Relaxed surfaces of LiSc2Te4 (R-3m)

Miller indices refer to the conventional cell with roughly a = 4.1 Å, c = 40.2 Å. A slab's termination, or an adsorbate's site, needn't be the most stable one. Unless it was free, the lattice is the bulk crystal's, which may come from another functional.

A (0001) slab with H added as an adsorbate (HLi3Sc6Te12), relaxed in RPBE with the first 15 atoms held:
22
Lattice="0 7.0427 0 -6.0991 3.5213 0 0 0 25.3805" pbc="T T F"
Te 0 0 5.994
Te -2.033 3.521 5.994
Te -4.066 7.043 5.994
Sc -4.066 2.348 7.741
Sc 0 2.348 7.741
Sc -2.033 5.869 7.741
Te -2.033 1.174 9.571
Te -4.066 4.695 9.571
Te 0 4.695 9.571
Li 0 0 11.44
Li -2.033 3.521 11.44
Li -4.066 7.043 11.44
Te -4.066 2.348 13.31
Te 0 2.348 13.31
Te -2.033 5.869 13.31
Sc -4.104 4.741 15.08
Sc -2.041 8.168 15.112
Sc -6.079 8.256 15.089
Te -4.105 7.055 16.843
Te -6.095 3.523 16.865
Te -1.901 3.412 17.02
H -3.655 3.703 16.959

A (0001) slab with H added as an adsorbate (HLi3Sc6Te12), relaxed in RPBE with the first 15 atoms held:
22
Lattice="0 7.0427 0 -6.0991 3.5213 0 0 0 25.3805" pbc="T T F"
Te 0 0 5.994
Te -2.033 3.521 5.994
Te -4.066 7.043 5.994
Sc -4.066 2.348 7.741
Sc 0 2.348 7.741
Sc -2.033 5.869 7.741
Te -2.033 1.174 9.571
Te -4.066 4.695 9.571
Te 0 4.695 9.571
Li 0 0 11.44
Li -2.033 3.521 11.44
Li -4.066 7.043 11.44
Te -4.066 2.348 13.31
Te 0 2.348 13.31
Te -2.033 5.869 13.31
Sc -2.042 1.18 15.103
Sc -4.026 4.672 15.079
Sc -0.01 4.699 15.103
Te -2.023 3.515 16.842
Te -0.028 0.033 16.935
H -5.033 5.253 16.88
Te -4.109 7.05 16.935

A (0001) slab with H added as an adsorbate (HLi3Sc6Te12), relaxed in RPBE with the first 15 atoms held:
22
Lattice="0 7.0427 0 -6.0991 3.5213 0 0 0 25.3805" pbc="T T F"
Te 0 0 5.994
Te -2.033 3.521 5.994
Te -4.066 7.043 5.994
Sc -4.066 2.348 7.741
Sc 0 2.348 7.741
Sc -2.033 5.869 7.741
Te -2.033 1.174 9.571
Te -4.066 4.695 9.571
Te 0 4.695 9.571
Li 0 0 11.44
Li -2.033 3.521 11.44
Li -4.066 7.043 11.44
Te -4.066 2.348 13.31
Te 0 2.348 13.31
Te -2.033 5.869 13.31
Sc -2.162 1.253 15.111
Sc -3.938 4.769 15.112
Sc -6.095 8.066 15.111
Te -0.006 7.039 16.66
Te -2.029 3.525 16.889
Te -4.061 7.044 16.889
H -0.031 7.025 18.33
